Relaxed structures: Ta6RhPt5

Films of Ta6RhPt5 with (001) faces were cut to different thicknesses. Each has the bulk's composition, and bare surfaces. Indices refer to the conventional cell of the ordered crystal (Immm). On the tetragonal axes of the simpler crystal in which Rh and Pt aren't told apart, (001) is of the type {110}. The in-plane lattice was held at the bulk's, and all atoms relaxed.

The (001) surface of Ta6RhPt5 (Immm), 5.9 Å film, relaxed in r2SCAN:
12
Lattice="8.1378 0 0 0 3.9685 0 0 0 16.9644" pbc="T T F"
Ta 2.09 0 6.56
Ta 6.048 0 6.56
Pt 0 1.984 6.567
Pt 4.069 1.984 6.593
Pt 0 0 8.482
Rh 4.069 0 8.482
Ta 2.027 1.984 8.482
Ta 6.111 1.984 8.482
Ta 2.09 0 10.404
Ta 6.048 0 10.404
Pt 0 1.984 10.397
Pt 4.069 1.984 10.371

The (001) surface of Ta6RhPt5 (Immm), 5.9 Å film, relaxed in PBEsol:
12
Lattice="8.0912 0 0 0 3.9503 0 0 0 16.9644" pbc="T T F"
Ta 2.071 0 6.562
Ta 6.02 0 6.562
Pt 0 1.975 6.582
Pt 4.046 1.975 6.603
Pt 0 0 8.482
Rh 4.046 0 8.482
Ta 2.018 1.975 8.482
Ta 6.073 1.975 8.482
Ta 2.071 0 10.402
Ta 6.02 0 10.402
Pt 0 1.975 10.383
Pt 4.046 1.975 10.362

The (001) surface of Ta6RhPt5 (Immm), 11.8 Å film, relaxed in r2SCAN:
24
Lattice="8.1378 0 0 0 3.9685 0 0 0 22.8891" pbc="T T F"
Ta 2.05 0 6.493
Ta 6.088 0 6.493
Pt 0 1.984 6.582
Pt 4.069 1.984 6.56
Ta 2.043 1.984 8.428
Ta 6.095 1.984 8.428
Pt 0 0 8.503
Rh 4.069 0 8.451
Ta 2.052 0 10.422
Ta 6.086 0 10.422
Pt 4.069 1.984 10.442
Pt 0 1.984 10.47
Pt 0 0 12.447
Pt 4.069 0 12.419
Ta 2.017 1.984 12.467
Ta 6.121 1.984 12.467
Rh 0 1.984 14.438
Pt 4.069 1.984 14.386
Ta 2.026 0 14.461
Ta 6.112 0 14.461
Pt 0 0 16.329
Pt 4.069 0 16.307
Ta 2.019 1.984 16.396
Ta 6.119 1.984 16.396

The (001) surface of Ta6RhPt5 (Immm), 11.8 Å film, relaxed in PBEsol:
24
Lattice="8.0912 0 0 0 3.9503 0 0 0 22.8891" pbc="T T F"
Ta 2.047 0 6.521
Ta 6.045 0 6.521
Pt 0 1.975 6.605
Pt 4.046 1.975 6.589
Ta 2.032 1.975 8.445
Ta 6.06 1.975 8.445
Pt 0 0 8.512
Rh 4.046 0 8.472
Ta 2.04 0 10.425
Ta 6.051 0 10.425
Pt 0 1.975 10.472
Pt 4.046 1.975 10.451
Pt 0 0 12.438
Pt 4.046 0 12.417
Ta 2.006 1.975 12.464
Ta 6.086 1.975 12.464
Ta 2.014 0 14.444
Ta 6.077 0 14.444
Rh 0 1.975 14.417
Pt 4.046 1.975 14.377
Pt 0 0 16.3
Pt 4.046 0 16.284
Ta 1.999 1.975 16.368
Ta 6.092 1.975 16.368

The (001) surface of Ta6RhPt5 (Immm), 17.8 Å film, relaxed in r2SCAN:
36
Lattice="8.1378 0 0 0 3.9685 0 0 0 28.8138" pbc="T T F"
Ta 2.062 0 6.475
Ta 6.076 0 6.475
Pt 0 1.984 6.576
Pt 4.069 1.984 6.555
Ta 2.043 1.984 8.409
Ta 6.095 1.984 8.409
Pt 0 0 8.489
Rh 4.069 0 8.45
Ta 2.053 0 10.415
Ta 6.085 0 10.415
Pt 4.069 1.984 10.439
Pt 0 1.984 10.454
Pt 0 0 12.421
Pt 4.069 0 12.428
Ta 2.023 1.984 12.43
Ta 6.115 1.984 12.43
Ta 2.005 0 14.407
Ta 6.132 0 14.407
Rh 0 1.984 14.407
Pt 4.069 1.984 14.407
Pt 0 0 16.393
Pt 4.069 0 16.386
Ta 2.023 1.984 16.384
Ta 6.115 1.984 16.384
Ta 2.053 0 18.398
Ta 6.085 0 18.398
Pt 0 1.984 18.36
Pt 4.069 1.984 18.375
Pt 0 0 20.324
Rh 4.069 0 20.363
Ta 2.043 1.984 20.405
Ta 6.095 1.984 20.405
Pt 0 1.984 22.238
Ta 2.062 0 22.339
Ta 6.076 0 22.339
Pt 4.069 1.984 22.259

The (001) surface of Ta6RhPt5 (Immm), 17.8 Å film, relaxed in PBEsol:
36
Lattice="8.0912 0 0 0 3.9503 0 0 0 28.8138" pbc="T T F"
Ta 2.052 0 6.518
Ta 6.039 0 6.518
Pt 0 1.975 6.614
Pt 4.046 1.975 6.596
Ta 2.032 1.975 8.442
Ta 6.059 1.975 8.442
Pt 0 0 8.514
Rh 4.046 0 8.48
Ta 2.041 0 10.433
Ta 6.05 0 10.433
Pt 0 1.975 10.471
Pt 4.046 1.975 10.459
Pt 0 0 12.43
Pt 4.046 0 12.438
Ta 2.011 1.975 12.443
Ta 6.08 1.975 12.443
Ta 1.994 0 14.407
Ta 6.097 0 14.407
Rh 0 1.975 14.407
Pt 4.046 1.975 14.407
Pt 0 0 16.384
Pt 4.046 0 16.376
Ta 2.011 1.975 16.371
Ta 6.08 1.975 16.371
Pt 0 1.975 18.343
Ta 2.041 0 18.381
Ta 6.05 0 18.381
Pt 4.046 1.975 18.355
Pt 0 0 20.3
Rh 4.046 0 20.334
Ta 2.032 1.975 20.372
Ta 6.059 1.975 20.372
Pt 0 1.975 22.2
Pt 4.046 1.975 22.218
Ta 2.052 0 22.296
Ta 6.039 0 22.296
